Relaxed point defects in Sc3IrO6 (R-3)

Each is one defect in a periodic cell, named by the atoms that it adds and removes. Nearby atoms may have rearranged, and its site needn't be the most stable one. Unless it was free, the lattice is the bulk crystal's, which may come from another functional.

One O vacancy (Ir8O47Sc24, charge -2), loosely relaxed in r2SCAN:
79
Lattice="0 0 -10.3667 -8.8506 5.1099 -3.4556 8.8506 5.1099 -3.4556" pbc="T T T"
O 0.587 8.783 -15.997
Ir -4.377 7.674 -15.531
Sc -1.323 8.54 -15.122
O 2.591 7.884 -14.507
O -1.107 8.378 -13.171
O -5.196 4.22 -13.089
O 3.694 4.202 -13.121
O 7.285 5.321 -12.603
O -1.541 5.264 -12.469
Sc -3.618 5.635 -12.457
Sc 5.24 5.647 -12.523
O 0.968 6.266 -12.517
Sc 2.177 8.021 -12.458
O 0.578 3.709 -12.373
Ir -4.442 2.569 -12.075
Sc -6.739 4.822 -11.676
Sc 2.203 4.787 -11.669
O -5.398 6.452 -11.709
O 3.463 6.471 -11.731
Sc -0.754 7.101 -11.669
O -2.888 7.446 -11.679
Sc -1.373 3.374 -11.634
O 5.483 4.102 -11.101
O 2.688 2.749 -11.022
O -3.398 4.04 -11.032
O 0.818 8.37 -11.003
Ir -4.42 7.66 -10.368
O -7.179 5.086 -9.709
O -1.071 3.591 -9.631
O 1.795 4.932 -9.643
O -0.8 6.688 -9.606
O 0.938 1.239 -9.114
Sc 5.905 4.252 -9.103
Sc 2.228 2.893 -8.997
Sc -3.06 4.259 -8.998
O -3.855 6.246 -8.976
O 4.971 6.248 -9.034
O 2.909 7.859 -8.96
Sc 0.812 8.128 -9.05
Ir -0.016 5.051 -8.596
O -5.058 4.007 -8.296
O 3.883 3.976 -8.283
O -0.959 9.009 -8.343
O -2.888 2.331 -8.21
Sc 3.077 5.92 -8.228
Sc -5.845 5.987 -8.181
Sc -2.257 7.337 -8.237
Sc -0.782 1.859 -8.061
O 7.097 5.394 -7.782
O -1.824 5.252 -7.586
O 1.054 6.544 -7.594
O 0.721 3.387 -7.545
Ir -0.009 10.213 -6.986
Ir -4.457 2.572 -6.908
O -5.37 6.143 -6.151
O 3.399 6.183 -6.209
O -2.58 7.51 -6.206
Ir -0.311 0.54 -5.812
Sc 6.692 5.445 -5.691
O 2.933 2.788 -5.561
O -3.499 3.796 -5.565
O 5.398 3.791 -5.606
Sc -2.173 5.455 -5.57
Sc 1.386 6.829 -5.584
Sc 0.824 3.008 -5.47
O -0.972 3.867 -4.854
O -0.54 6.497 -4.852
Sc -2.292 2.261 -4.778
Sc 3.636 4.597 -4.78
O -7.303 4.875 -4.836
O 1.575 4.928 -4.756
Sc -5.227 4.588 -4.748
O 5.214 6.016 -4.193
O -3.638 6.027 -4.113
O 1.269 1.694 -3.967
Ir -0.002 5.07 -3.458
O -2.654 2.391 -2.76
Sc 1.421 1.74 -2.044
O -0.599 1.418 -1.418

One O vacancy (Ir8O47Sc24, charge -4), loosely relaxed in r2SCAN:
79
Lattice="0 0 -10.3667 -8.8506 5.1099 -3.4556 8.8506 5.1099 -3.4556" pbc="T T T"
O 0.587 8.789 -15.986
Ir -4.382 7.662 -15.531
Sc -1.344 8.589 -15.122
O 2.562 7.829 -14.53
O -1.02 8.549 -13.152
O 3.658 4.185 -13.101
O -5.202 4.255 -13.09
O 7.22 5.288 -12.745
O -1.518 5.328 -12.451
Sc 5.218 5.642 -12.48
Sc -3.602 5.659 -12.459
O 0.961 6.303 -12.528
Sc 2.228 8.07 -12.462
O 0.591 3.708 -12.415
Ir -4.461 2.59 -12.08
Sc -1.359 3.403 -11.693
Sc 2.18 4.817 -11.681
O -5.366 6.488 -11.712
O 3.456 6.47 -11.711
Sc -0.736 7.185 -11.672
O -2.867 7.464 -11.695
Sc -6.733 4.836 -11.643
O 2.673 2.77 -11.052
O -3.414 4.07 -11.051
O 5.475 4.073 -11.092
O 0.872 8.365 -10.979
Ir -4.396 7.674 -10.344
Ir 4.433 7.657 -10.344
O -1.073 3.665 -9.694
O -6.88 4.942 -9.665
O 1.807 4.962 -9.662
O -0.82 6.729 -9.628
O 1.017 1.247 -9.192
Sc 2.258 2.9 -9.031
Sc -3.047 4.274 -9.025
Sc 5.95 4.329 -9.04
O -3.847 6.233 -8.98
O 4.941 6.224 -8.996
Sc 0.82 8.136 -9.038
O 2.935 7.847 -8.945
Ir -0.009 5.09 -8.633
O -2.913 2.352 -8.287
O 3.869 3.979 -8.25
O -0.95 8.97 -8.288
Sc -0.782 1.876 -8.202
O -4.984 3.989 -8.22
Sc 3.079 5.906 -8.198
Sc -5.842 5.964 -8.202
Sc -2.261 7.329 -8.207
O 0.758 3.443 -7.638
O -1.803 5.245 -7.583
O 1.052 6.559 -7.591
O 6.779 5.22 -7.408
Ir 0.021 10.206 -6.999
Ir -0.495 0.634 -6.179
O -5.373 6.125 -6.154
O 3.377 6.179 -6.184
O -2.582 7.472 -6.182
O 2.911 2.766 -5.59
Sc 0.767 2.922 -5.586
Sc -2.145 5.391 -5.552
Sc 1.362 6.824 -5.57
O -3.453 3.74 -5.532
Sc 6.625 5.449 -5.505
O 5.335 3.74 -5.437
Sc -2.21 2.069 -4.797
O -0.941 3.827 -4.825
Sc -5.19 4.567 -4.755
Sc 3.572 4.579 -4.753
O -7.268 4.877 -4.836
O 1.524 4.897 -4.799
O -0.565 6.523 -4.827
O -3.615 6.013 -4.125
O 5.077 6.05 -4.133
O 1.23 1.649 -4.019
Ir -0.007 5.082 -3.465
O -2.631 2.438 -2.692
Sc 1.427 1.732 -2.097
O -0.557 1.436 -1.4

One O vacancy (Ir8O47Sc24, charge -3, atomic moments summing to 0.9 μB), loosely relaxed in r2SCAN:
79
Lattice="0 0 -10.3667 -8.8506 5.1099 -3.4556 8.8506 5.1099 -3.4556" pbc="T T T"
O 0.592 8.786 -15.99
Ir -4.381 7.668 -15.531
Sc -1.328 8.573 -15.113
O 2.584 7.846 -14.521
O -1.054 8.471 -13.151
O -5.2 4.236 -13.089
O 3.676 4.192 -13.111
O 7.254 5.306 -12.674
O -1.53 5.293 -12.461
Sc -3.611 5.642 -12.457
Sc 5.229 5.641 -12.501
O 0.966 6.281 -12.524
Sc 2.203 8.044 -12.457
O 0.583 3.706 -12.398
Ir -4.449 2.576 -12.079
Sc -1.365 3.386 -11.662
Sc 2.191 4.8 -11.675
O -5.385 6.463 -11.701
O 3.464 6.463 -11.712
Sc -0.742 7.14 -11.665
O -2.878 7.447 -11.689
Sc -6.733 4.822 -11.649
O 5.483 4.084 -11.089
O 2.675 2.754 -11.044
O -3.405 4.052 -11.041
O 0.853 8.345 -10.979
Ir -4.407 7.663 -10.355
Ir 4.419 7.665 -10.347
O -1.072 3.632 -9.665
O 1.802 4.944 -9.652
O -7.026 4.958 -9.662
O -0.823 6.706 -9.615
O 0.985 1.239 -9.158
Sc 5.928 4.283 -9.061
Sc 2.247 2.891 -9.02
Sc -3.051 4.264 -9.009
O -3.858 6.235 -8.975
O 4.97 6.233 -9.006
Sc 0.815 8.126 -9.035
O 2.928 7.85 -8.944
Ir -0.013 5.073 -8.615
O 3.881 3.972 -8.271
O -0.955 8.983 -8.309
O -2.9 2.339 -8.247
O -5.015 3.989 -8.25
Sc 3.081 5.91 -8.216
Sc -5.855 5.963 -8.197
Sc -2.264 7.33 -8.217
Sc -0.779 1.87 -8.147
O 0.75 3.423 -7.6
O -1.814 5.247 -7.581
O 6.951 5.289 -7.571
O 1.055 6.547 -7.591
Ir 0.007 10.207 -6.993
O -5.38 6.138 -6.159
O 3.392 6.177 -6.2
O -2.579 7.492 -6.189
Ir -0.374 0.597 -6.029
O 2.924 2.772 -5.573
Sc -2.159 5.427 -5.558
Sc 6.665 5.436 -5.606
Sc 1.376 6.827 -5.576
Sc 0.805 2.987 -5.538
O -3.475 3.766 -5.538
O 5.367 3.764 -5.522
Sc -2.256 2.173 -4.765
O -0.957 3.846 -4.841
Sc -5.212 4.58 -4.752
Sc 3.608 4.589 -4.766
O -7.287 4.875 -4.842
O 1.553 4.915 -4.776
O -0.551 6.512 -4.838
O 5.147 6.03 -4.163
O -3.63 6.021 -4.118
O 1.227 1.661 -4.014
Ir -0.005 5.076 -3.462
O -2.638 2.415 -2.724
Sc 1.416 1.733 -2.087
O -0.578 1.426 -1.407

One O vacancy (Ir8O47Sc24, charge -1, atomic moments summing to 0.9 μB), loosely relaxed in r2SCAN:
79
Lattice="0 0 -10.3667 -8.8506 5.1099 -3.4556 8.8506 5.1099 -3.4556" pbc="T T T"
O 0.579 8.786 -15.967
Ir -4.407 7.671 -15.543
Sc -1.355 8.496 -15.148
O 2.599 7.868 -14.511
O -1.076 8.566 -13.169
O -5.189 4.211 -13.099
O 3.676 4.208 -13.121
O -1.529 5.286 -12.474
O 7.311 5.314 -12.525
Sc -3.613 5.631 -12.473
Sc 5.234 5.64 -12.497
O 0.949 6.28 -12.526
Sc 2.193 8.018 -12.465
O 0.579 3.694 -12.423
Ir -4.431 2.569 -12.07
Sc -6.71 4.805 -11.681
Sc 2.184 4.787 -11.679
O -5.382 6.454 -11.717
O 3.463 6.464 -11.722
Sc -0.761 7.146 -11.685
O -2.882 7.458 -11.71
Sc -1.364 3.384 -11.642
O 5.47 4.076 -11.09
O 2.647 2.731 -11.047
O -3.38 4.045 -11.035
O 0.807 8.406 -11.023
Ir -4.41 7.664 -10.372
Ir 4.401 7.676 -10.353
O -7.125 5.049 -9.701
O -1.053 3.557 -9.619
O 1.797 4.928 -9.648
O -0.791 6.689 -9.635
O 0.94 1.231 -9.077
Sc 5.868 4.273 -9.081
Sc 0.81 8.136 -9.061
Sc 2.242 2.886 -9.022
Sc -3.056 4.25 -9.001
O -3.848 6.234 -8.997
O 4.987 6.247 -9.019
O 2.904 7.868 -8.966
Ir -0.014 5.055 -8.605
O -5.036 3.995 -8.285
O 3.869 3.98 -8.276
O -0.95 8.997 -8.311
O -2.869 2.322 -8.184
Sc 3.069 5.93 -8.227
Sc -5.825 5.968 -8.22
Sc -2.255 7.329 -8.246
Sc -0.77 1.914 -8.113
O 7.074 5.371 -7.7
O -1.821 5.25 -7.594
O 1.046 6.549 -7.602
O 0.722 3.389 -7.546
Ir -0.006 10.213 -6.957
O -5.428 6.167 -6.188
O 3.397 6.194 -6.208
O -2.609 7.496 -6.217
Ir -0.23 0.45 -5.632
O 2.945 2.791 -5.551
O 5.397 3.789 -5.591
Sc -2.18 5.437 -5.579
Sc 6.7 5.44 -5.642
Sc 1.381 6.838 -5.588
Sc 0.86 3.071 -5.495
O -3.503 3.787 -5.549
O -0.966 3.851 -4.875
Sc -5.239 4.602 -4.757
Sc 3.653 4.615 -4.775
O -7.321 4.889 -4.834
O 1.571 4.928 -4.774
O -0.559 6.505 -4.845
Sc -2.289 2.244 -4.744
O 5.219 6.022 -4.164
O 1.147 1.598 -4.081
O -3.654 6.027 -4.132
Ir -0.009 5.073 -3.472
O -2.637 2.404 -2.74
Sc 1.393 1.729 -2.108
O -0.584 1.425 -1.393

One O vacancy (Ir8O47Sc24, charge +1, atomic moments summing to 1 μB), relaxed in r2SCAN:
79
Lattice="0 0 -10.3667 -8.8506 5.1099 -3.4556 8.8506 5.1099 -3.4556" pbc="T T T"
O 0.599 8.741 -15.877
Ir -4.382 7.68 -15.558
Sc -1.304 8.507 -15.164
O 2.683 7.819 -14.534
Ir -0.012 5.065 -13.788
O -5.175 4.199 -13.126
O 3.643 4.197 -13.118
O -1.04 8.737 -13.124
O 7.324 5.342 -12.621
Sc -3.648 5.636 -12.485
Sc 5.209 5.623 -12.507
O 0.929 6.321 -12.464
Sc 2.251 7.985 -12.514
O 0.529 3.593 -12.405
O -1.54 5.318 -12.434
Ir 0.001 10.211 -12.094
Sc -6.709 4.759 -11.722
Sc 2.153 4.797 -11.689
O 3.465 6.449 -11.706
O -5.416 6.451 -11.725
Sc -0.809 7.175 -11.682
O -2.906 7.462 -11.724
Sc -1.402 3.456 -11.639
O 2.677 2.747 -11.07
O 5.514 4.068 -11.096
O 0.771 8.571 -11.057
O -3.399 4.051 -11.044
Ir 4.418 7.666 -10.347
O -7.056 4.942 -9.692
O 1.799 4.964 -9.664
O -1.065 3.639 -9.637
O -0.757 6.786 -9.64
O 0.926 1.244 -9.178
Sc 2.251 2.907 -9.059
Sc 5.793 4.274 -9.065
Sc -3.083 4.263 -9.011
O -3.85 6.231 -9.015
O 5.009 6.241 -8.994
O 2.885 7.902 -8.995
Sc 0.813 8.174 -9.04
Ir -0.005 5.117 -8.626
Sc -0.816 2.044 -8.257
O -5.028 3.978 -8.252
O 3.842 3.986 -8.263
Sc -5.807 5.935 -8.257
O -0.962 9.071 -8.274
O -2.902 2.322 -8.245
Sc 3.061 5.955 -8.222
Sc -2.266 7.315 -8.229
O 0.749 3.444 -7.624
O 7.041 5.244 -7.606
O -1.82 5.263 -7.601
O 1.043 6.601 -7.607
Ir 4.408 2.545 -6.919
O -0.774 1.622 -6.229
O -5.429 6.186 -6.218
O 3.394 6.172 -6.201
O -2.568 7.508 -6.212
O 2.882 2.756 -5.566
Sc 0.792 3.053 -5.596
O 5.353 3.748 -5.558
Sc -2.159 5.431 -5.569
Sc 6.617 5.375 -5.593
Sc 1.365 6.83 -5.57
O -3.469 3.756 -5.526
Sc -2.229 2.203 -4.756
O -0.95 3.866 -4.793
Sc -5.196 4.604 -4.775
Sc 3.591 4.586 -4.773
O 1.511 4.878 -4.789
O -7.35 4.973 -4.818
O -0.575 6.506 -4.758
O 5.168 6.002 -4.161
O 1.044 1.477 -4.142
O -3.645 6.028 -4.148
O -2.47 2.329 -2.67
Sc 1.487 1.74 -2.153
Ir -4.385 2.545 -1.733
Ir -0.087 0.214 -0.201

One interstitial O atom (Ir8O49Sc24), loosely relaxed in r2SCAN:
81
Lattice="0 0 -10.3667 -8.8506 5.1099 -3.4556 8.8506 5.1099 -3.4556" pbc="T T T"
O 0.612 8.744 -16.225
Ir 4.36 7.699 -15.539
Sc -1.236 8.646 -15.112
O 2.529 7.874 -14.504
Ir -0.001 5.161 -13.784
O -5.266 4.237 -13.113
O 3.688 4.214 -13.135
O -1.13 8.636 -12.969
O 7.265 5.318 -12.769
O 0.58 3.695 -12.471
O -1.569 5.284 -12.456
Sc 5.246 5.615 -12.537
Sc 2.302 7.98 -12.464
Sc -3.703 5.587 -12.442
O 0.969 6.346 -12.401
Ir 4.486 2.598 -12.084
Sc -1.388 3.372 -11.671
Sc -6.866 4.828 -11.657
Sc 2.191 4.783 -11.696
O -5.462 6.426 -11.653
O 3.514 6.434 -11.685
Sc -0.848 7.06 -11.652
O -2.957 7.406 -11.672
O 2.66 2.733 -11.108
O 0.695 8.665 -11.124
O -3.397 4.02 -11.02
O 5.553 4.091 -11.047
O -1.036 3.546 -9.658
O 1.804 4.921 -9.678
O -0.723 6.69 -9.654
O -6.911 4.927 -9.513
O 0.972 1.273 -9.315
Sc 2.24 2.87 -9.082
Sc 0.823 8.15 -9.078
Sc -2.985 4.222 -8.986
Sc 5.759 4.239 -9.008
O -3.79 6.221 -9.003
O 2.909 7.872 -9.014
O 5.01 6.209 -8.945
Ir 0.006 5.038 -8.629
O -0.952 8.985 -8.419
Sc -0.746 1.861 -8.201
O -2.834 2.279 -8.199
O -4.933 3.959 -8.215
O 3.813 3.963 -8.23
Sc 3.046 5.933 -8.239
Sc -5.686 5.959 -8.197
Sc -2.226 7.335 -8.216
O 7.158 5.289 -7.67
O 1.038 6.55 -7.653
O 0.766 3.367 -7.593
O -1.78 5.27 -7.565
O 0.002 0.002 -7.357
Ir -4.382 2.533 -6.872
Ir 4.383 2.532 -6.872
O 3.359 6.201 -6.222
O -5.431 6.253 -6.198
O -2.551 7.555 -6.203
O -0.808 1.772 -6.06
Sc 0.79 3.116 -5.554
O 5.363 3.769 -5.562
Sc 6.647 5.434 -5.625
Sc 1.365 6.846 -5.628
O 2.872 2.779 -5.487
O -3.492 3.831 -5.546
Sc -2.162 5.527 -5.532
Ir 0 0 -5.36
O -7.306 4.905 -4.968
O -0.962 3.97 -4.759
Sc -5.239 4.63 -4.759
Sc 3.615 4.621 -4.784
O 1.523 4.939 -4.778
Sc -2.315 2.319 -4.744
O -0.555 6.63 -4.744
O 1.001 1.381 -4.216
O 5.155 6.05 -4.195
O -3.672 6.047 -4.108
O -2.698 2.394 -2.744
Sc 1.38 1.75 -2.17
O -0.594 1.445 -1.51
Ir 0 0.002 -0.204

One interstitial O atom (Ir18O109Sc54, charge -1, atomic moments summing to 0.9 μB), loosely relaxed in r2SCAN:
181
Lattice="4.4253 -7.6649 10.3667 -8.8506 0 10.3667 -4.4253 -7.6649 -10.3667" pbc="T T T"
O -4.424 -7.665 -7.537
Ir -4.424 -7.665 -5.255
O -3.683 -9.264 -4.176
O -6.18 -7.507 -4.175
O -3.41 -6.223 -4.175
O -1.534 -10.007 -2.121
Sc -3.63 -9.707 -2.131
O -7.897 -8.997 -2.121
Sc -6.59 -7.332 -2.131
Sc -3.053 -5.956 -2.132
O -3.841 -3.991 -2.121
Sc -1.374 -11.936 -1.33
Sc -6.695 -10.54 -1.317
O -5.378 -8.876 -1.342
Sc -9.648 -8.17 -1.33
Sc -0.799 -8.194 -1.318
O -2.899 -7.885 -1.342
O -4.996 -6.233 -1.342
Sc -5.778 -4.261 -1.317
Sc -2.25 -2.888 -1.33
O -3.394 -11.285 -0.701
O -8.074 -6.747 -0.701
O -1.804 -4.963 -0.701
Ir -4.424 -7.665 0.009
O -1.047 -11.748 0.683
O -7.069 -10.378 0.706
O -0.752 -8.599 0.706
O -9.649 -8.548 0.683
O -5.451 -4.018 0.706
O -2.577 -2.699 0.683
Sc -3.014 -11.108 1.341
Sc -8.112 -7.164 1.341
Sc -2.147 -4.722 1.341
O -3.833 -9.107 1.356
O -5.969 -7.456 1.356
O -3.471 -6.432 1.356
Ir 0 -10.268 1.717
Ir -8.891 -10.194 1.717
Ir -4.382 -2.532 1.717
Sc -0.732 -13.524 2.117
O -2.853 -13.049 2.119
O -4.994 -11.363 2.079
Sc -5.788 -9.388 2.107
Sc -2.25 -7.984 2.107
Sc -11.344 -7.932 2.117
O -9.872 -6.333 2.119
O -0.936 -6.309 2.08
Sc -5.235 -5.622 2.107
O -7.342 -5.322 2.079
O -0.547 -3.612 2.119
Sc -1.196 -1.538 2.117
O 0.758 -11.95 2.732
O -8.104 -11.849 2.744
O -1.8 -10.063 2.749
O -10.727 -10.01 2.732
O 1.039 -8.76 2.744
O -7.814 -8.738 2.749
O -3.659 -4.193 2.749
O -6.207 -2.386 2.744
O -3.304 -1.034 2.732
Ir -4.408 -12.789 3.442
Ir -8.87 -5.116 3.442
Ir 0.006 -5.089 3.442
O -5.46 -9.157 4.13
O -2.614 -7.816 4.13
O -5.199 -6.022 4.13
O -0.806 -13.592 4.267
O -11.367 -7.835 4.266
O -1.1 -1.568 4.266
O -3.836 -14.213 4.815
O -5.949 -12.557 4.784
Sc -8.043 -12.264 4.764
Sc 0.784 -12.251 4.768
O -3.48 -11.542 4.788
Sc -11 -9.882 4.768
Sc -2.172 -9.879 4.759
Sc -7.468 -8.508 4.759
Sc 1.368 -8.499 4.764
O -8.255 -6.544 4.788
O 0.576 -6.539 4.784
O -10.389 -4.9 4.814
O -1.538 -4.908 4.788
Sc -3.633 -4.607 4.759
O -7.899 -3.898 4.784
O 0.953 -3.882 4.814
Sc -6.598 -2.231 4.764
Sc -3.057 -0.861 4.768
Ir -4.424 -7.665 5.159
O -9.787 -11.441 5.545
O 1.527 -10.421 5.545
O -5.013 -1.133 5.545
Sc -5.785 -14.491 5.573
Sc -2.279 -13.06 5.596
O -0.957 -11.391 5.554
Sc -5.224 -10.727 5.566
O -7.31 -10.436 5.552
O -9.385 -8.805 5.554
O -0.581 -8.778 5.552
Sc -10.17 -6.825 5.596
Sc -1.372 -6.826 5.566
Sc -6.676 -5.441 5.566
Sc 2.168 -5.43 5.573
O -5.381 -3.78 5.553
Sc -9.655 -3.074 5.573
Sc -0.824 -3.109 5.596
O -2.931 -2.799 5.554
O -7.791 -13.837 6.19
O -3.655 -9.3 6.196
O -6.225 -7.514 6.196
O 2.604 -7.495 6.19
O -3.393 -6.181 6.196
O -8.086 -1.663 6.19
Ir -8.838 -10.228 6.908
Ir 0.002 -10.206 6.908
Ir -4.436 -2.561 6.908
O -5.423 -14.229 7.581
O -2.565 -12.937 7.617
O -5.168 -11.118 7.585
O -9.919 -6.638 7.616
O -1.061 -6.582 7.585
O -7.043 -5.294 7.585
O 1.76 -5.248 7.581
O -9.609 -3.517 7.581
O -0.787 -3.419 7.617
Sc -7.455 -13.579 8.211
O -1.533 -10.011 8.249
Sc -3.619 -9.708 8.22
O -7.901 -8.995 8.249
Sc -6.596 -7.341 8.22
Sc 2.213 -7.333 8.211
Sc -3.057 -5.946 8.22
O -3.838 -3.988 8.249
Sc -8.03 -2.082 8.211
O -8.262 -11.631 8.285
O 0.93 -9.006 8.285
O -5.94 -2.358 8.285
Ir -4.383 -12.756 8.617
Ir -8.854 -5.155 8.618
Ir -0.035 -5.083 8.617
O -9.451 -13.873 8.862
O 3.466 -8.915 8.863
O -7.287 -0.207 8.862
Sc -6.665 -10.533 9.024
O -5.365 -8.877 8.999
Sc -0.819 -8.172 9.024
O -2.904 -7.874 8.998
O -5.003 -6.244 8.998
Sc -5.788 -4.29 9.025
O -6.173 -12.562 9.605
O 0.691 -6.731 9.605
O -7.791 -3.702 9.606
O -3.365 -11.268 9.669
O -8.074 -6.781 9.669
O -1.834 -4.946 9.669
Ir -4.424 -7.665 10.361
O -7.042 -10.376 11.044
O -0.766 -8.576 11.044
O -5.463 -4.042 11.044
O -7.85 -13.994 11.316
O 2.77 -7.466 11.316
O -8.193 -1.533 11.317
Sc -6.598 -12.439 11.631
Sc 0.797 -7.161 11.631
Sc -7.471 -3.395 11.631
Sc -3.05 -11.049 11.691
O -3.842 -9.09 11.72
O -5.949 -7.456 11.72
Sc -8.042 -7.163 11.692
O -3.481 -6.448 11.72
Sc -2.18 -4.782 11.692
O -5.002 -11.339 12.459
Sc -5.793 -9.388 12.488
Sc -2.247 -7.989 12.488
O -0.953 -6.328 12.459
Sc -5.232 -5.617 12.488
O -7.318 -5.327 12.459
O -5.468 -9.147 14.51
O -2.619 -7.828 14.51
O -5.185 -6.02 14.51
Ir -4.424 -7.665 15.545
Ir -4.424 -7.665 20.507

Sc in place of one Ir atom (Ir7O48Sc25, charge +2), loosely relaxed in r2SCAN:
80
Lattice="0 0 -10.3667 -8.8506 5.1099 -3.4556 8.8506 5.1099 -3.4556" pbc="T T T"
Sc -1.507 8.479 -15.136
O 2.417 7.921 -14.64
O 5.083 6.104 -14.488
Ir 0.001 5.109 -13.806
O -1.027 8.756 -13.152
O 3.654 4.189 -13.104
O -5.23 4.293 -13.119
O 0.564 3.658 -12.459
O 7.313 5.334 -12.485
Sc 5.208 5.644 -12.479
Sc -3.581 5.675 -12.503
O 0.947 6.327 -12.464
Sc 2.234 7.99 -12.533
O -1.514 5.358 -12.449
Ir 4.389 2.547 -12.066
Ir -4.526 2.631 -12.098
Sc -1.39 3.437 -11.711
Sc 2.162 4.78 -11.688
O 3.461 6.465 -11.721
Sc -0.773 7.195 -11.67
O -2.847 7.49 -11.694
Sc -6.543 4.925 -11.607
O -5.312 6.518 -11.623
O 2.566 2.69 -11.053
O 5.436 4.037 -11.051
O -3.437 4.092 -11.081
O 0.799 8.596 -11.062
Sc -0.002 0.205 -10.397
Ir -4.332 7.717 -10.311
O -1.059 3.598 -9.694
O 1.84 4.943 -9.665
O -7.045 4.969 -9.651
O -0.73 6.857 -9.624
Sc -3.058 4.256 -9.057
O 0.996 1.159 -8.967
Sc 2.275 2.916 -9.037
Sc 5.829 4.296 -9.036
O -3.82 6.23 -8.997
O 5.042 6.247 -9.043
O 2.948 7.889 -8.976
Sc 0.945 8.127 -9.047
Ir 0.011 5.101 -8.672
O -2.895 2.351 -8.255
O -5.012 3.976 -8.296
Sc -0.836 2.062 -8.176
O 3.886 3.986 -8.237
Sc -5.769 5.935 -8.233
Sc 3.125 5.924 -8.236
Sc -2.254 7.233 -8.18
O 1.158 6.466 -7.656
O 0.75 3.459 -7.645
O -1.783 5.227 -7.6
O 7.052 5.332 -7.6
O -0.556 8.501 -7.52
Ir -4.423 2.572 -6.92
O -0.753 1.652 -6.206
O 3.427 6.148 -6.194
O -5.483 6.208 -6.224
O -2.685 7.451 -6.184
O 0.214 8.497 -6.194
Sc 6.431 5.681 -5.699
O 2.942 2.763 -5.553
Sc 0.832 3.063 -5.609
O -3.484 3.812 -5.581
Sc -2.15 5.426 -5.565
Sc 1.37 6.695 -5.644
O 5.545 3.81 -5.47
Ir 0.003 0.012 -5.182
Sc -2.255 2.285 -4.835
O -0.915 3.891 -4.818
Sc -5.228 4.652 -4.783
O -7.352 4.928 -4.84
O 1.547 4.863 -4.78
O -0.561 6.565 -4.76
Sc 3.645 4.552 -4.747
O 1.059 1.493 -4.2
O -3.647 6.028 -4.146
O -2.744 2.531 -2.801
Sc 1.375 1.736 -2.228
O -0.723 1.38 -1.456

Sc in place of one Ir atom (Ir7O48Sc25, charge -2), relaxed in r2SCAN:
80
Lattice="0 0 -10.3667 -8.8506 5.1099 -3.4556 8.8506 5.1099 -3.4556" pbc="T T T"
O 0.514 8.822 -15.886
Sc -1.472 8.516 -15.142
O 2.604 7.83 -14.523
Ir -0.006 5.12 -13.827
O 3.335 4.782 -13.385
O -5.313 4.181 -13.059
O -1.083 8.762 -13.127
Sc 5.091 5.584 -12.575
O 0.583 3.657 -12.513
O 7.28 5.312 -12.508
O 0.929 6.367 -12.493
Sc 2.27 7.972 -12.496
Sc -3.598 5.562 -12.38
O -1.436 5.301 -12.33
Ir -4.432 2.563 -12.099
Sc 2.163 4.775 -11.754
Sc -1.341 3.353 -11.691
Sc -6.716 4.805 -11.681
O -5.399 6.462 -11.714
Sc -0.799 7.156 -11.681
O -2.892 7.46 -11.71
O 3.439 6.465 -11.638
O 2.612 2.762 -11.061
O 5.414 4.114 -11.065
O 0.761 8.581 -11.051
O -3.358 3.975 -11.022
O -1.029 3.605 -9.657
O -7.044 4.94 -9.663
O 1.799 4.979 -9.669
O -0.757 6.772 -9.663
Sc 2.245 2.901 -9.06
Sc 5.758 4.269 -9.054
O 0.921 1.236 -9.017
Sc -3.048 4.255 -9.007
O -3.828 6.231 -9.046
O 4.994 6.245 -9.013
O 2.931 7.927 -8.979
Sc 0.841 8.215 -9.036
Ir -0.005 5.117 -8.644
Sc -0.852 2.024 -8.254
O -2.943 2.309 -8.31
O -5.005 3.993 -8.274
Sc 3.037 5.981 -8.278
O -0.931 9.003 -8.277
O 3.818 4.008 -8.243
Sc -5.765 5.972 -8.232
Sc -2.25 7.335 -8.234
O 0.752 3.463 -7.628
O -1.809 5.256 -7.619
O 7.034 5.299 -7.623
O 1.019 6.628 -7.631
Ir -4.43 2.565 -6.915
Ir 4.42 2.564 -6.916
O 3.346 6.261 -6.263
O -0.771 1.658 -6.234
O -5.417 6.13 -6.221
O -2.604 7.482 -6.237
O -3.449 3.774 -5.653
O 2.881 2.779 -5.578
Sc 0.786 3.085 -5.608
O 5.388 3.775 -5.574
Sc 6.704 5.434 -5.607
Sc 1.328 6.886 -5.599
Sc -2.179 5.473 -5.533
Sc -0.005 0.011 -5.186
O 1.425 4.939 -4.955
Sc 3.587 4.673 -4.904
Sc -2.28 2.27 -4.795
O -0.94 3.877 -4.793
O -7.287 4.928 -4.783
O -0.594 6.583 -4.769
Sc -5.102 4.652 -4.712
O 1.077 1.479 -4.158
O 5.297 6.054 -4.227
O -3.348 5.442 -3.898
O -2.616 2.408 -2.764
Sc 1.462 1.726 -2.144
Ir 4.434 2.565 -1.735
O -0.524 1.418 -1.404
Ir -0.005 0.009 -0.008
